Relaxed crystal structures

TlGdCu2F8 (I422), relaxed in r2SCAN:
{"group": "I422", "cell": {"a": 5.85, "c": 10.286}, "sites": [["Tl", "2a", 0, 0, 0], ["Gd", "2b", 0, 0, 0.5], ["Cu", "4d", 0, 0.5, 0.25], ["F", "16k", 0.1303, 0.3041, 0.6246]]}

Tl2CuBeF6 (Cmcm), relaxed in r2SCAN:
{"group": "Cmcm", "cell": {"a": 11.437, "b": 9.619, "c": 5.68}, "sites": [["Tl", "8g", 0.1809, 0.3325, 0.25], ["Cu", "4a", 0, 0, 0], ["Be", "4c", 0, 0.6703, 0.25], ["F", "8f", 0, 0.2382, 0.5229], ["F", "8g", 0.1128, 0.0125, 0.25], ["F", "8g", 0.1133, 0.5831, 0.25]]}

TlCu(BF4)F2 (P21/m), relaxed in r2SCAN:
{"group": "P2_1/m", "cell": {"a": 7.069, "b": 5.746, "c": 7.587, "beta": 121.6}, "sites": [["Cu", "2a", 0, 0, 0], ["Tl", "2e", 0.6614, 0.25, 0.2536], ["B", "2e", 0.2558, 0.25, 0.4706], ["F", "2e", 0.1887, 0.25, 1.0196], ["F", "2e", 0.8047, 0.25, 0.9614], ["F", "4f", 0.128, 0.0504, 0.3665], ["F", "2e", 0.4521, 0.25, 0.473], ["F", "2e", 0.2974, 0.25, 0.6727]]}

Tl2CuBeF6 (P21/m), relaxed in r2SCAN:
{"group": "P2_1/m", "cell": {"a": 8.572, "b": 5.466, "c": 7.142, "beta": 89.73}, "sites": [["Cu", "2a", 0, 0, 0], ["Tl", "2e", 0.4349, 0.25, 0.2308], ["Tl", "2e", 0.8727, 0.25, 0.5227], ["Be", "2e", 0.3238, 0.25, 0.7198], ["F", "2e", 0.0545, 0.25, 0.1823], ["F", "2e", 0.8581, 0.25, 0.9201], ["F", "2e", 0.1618, 0.25, 0.8217], ["F", "2e", 0.4622, 0.25, 0.8542], ["F", "4f", 0.3334, 0.0189, 0.5923]]}

Tl2CuBeF6 (C2/c), relaxed in r2SCAN:
{"group": "C2/c", "cell": {"a": 10.972, "b": 9.326, "c": 6.258, "beta": 77.8}, "sites": [["Cu", "4a", 0, 0, 0], ["Tl", "8f", 0.199, 0.3472, 0.242], ["Be", "4e", 0, 0.6951, 0.25], ["F", "8f", -0.014, 0.2084, 0.5504], ["F", "8f", 0.1303, 0.0141, 0.1498], ["F", "8f", 0.119, 0.606, 0.1785]]}

Tl2CuBeF6 (P-1), relaxed in r2SCAN:
{"group": "P-1", "cell": {"a": 7.383, "b": 7.177, "c": 6.092, "alpha": 100.2, "beta": 82.58, "gamma": 97.18}, "sites": [["Cu", "1a", 0, 0, 0], ["Cu", "1b", 0, 0, 0.5], ["Tl", "2i", 0.5687, 0.1781, 0.2246], ["Tl", "2i", 0.1485, 0.5156, 0.2527], ["Be", "2i", 0.6885, 0.7016, 0.2583], ["F", "2i", 0.1249, 0.8557, 0.1465], ["F", "2i", 0.9221, 0.1449, 0.3026], ["F", "2i", 0.7321, 0.8063, 0.0536], ["F", "2i", 0.7841, 0.8202, 0.4659], ["F", "2i", 0.7662, 0.5061, 0.1958], ["F", "2i", 0.4816, 0.6805, 0.333]]}

Tl2CuBeF6 (P-1), relaxed in r2SCAN:
{"group": "P-1", "cell": {"a": 7.46, "b": 6.307, "c": 6.755, "alpha": 100.87, "beta": 81.95, "gamma": 94.05}, "sites": [["Cu", "1a", 0, 0, 0], ["Cu", "1c", 0, 0.5, 0], ["Tl", "2i", 0.4645, 0.238, 0.2128], ["Tl", "2i", 0.8671, 0.2639, 0.5695], ["Be", "2i", 0.3444, 0.2676, 0.7198], ["F", "2i", 0.0927, 0.0651, 0.2474], ["F", "2i", 0.8626, 0.2613, 1.0731], ["F", "2i", 0.1989, 0.3179, 0.9248], ["F", "2i", 0.5323, 0.3119, 0.7888], ["F", "2i", 0.3103, 0.0294, 0.6281], ["F", "2i", 0.3087, 0.422, 0.5812]]}

Tl2CuBeF6 (C2/c), relaxed in r2SCAN:
{"group": "C2/c", "cell": {"a": 11.387, "b": 9.583, "c": 5.732, "beta": 95.11}, "sites": [["Tl", "8f", 0.1828, 0.332, 0.2468], ["Cu", "4a", 0, 0, 0], ["Be", "4e", 0, 0.6695, 0.25], ["F", "8f", 0.0106, 0.2386, 0.5282], ["F", "8f", 0.1131, 0.0125, 0.2712], ["F", "8f", 0.1131, 0.4192, 0.798]]}
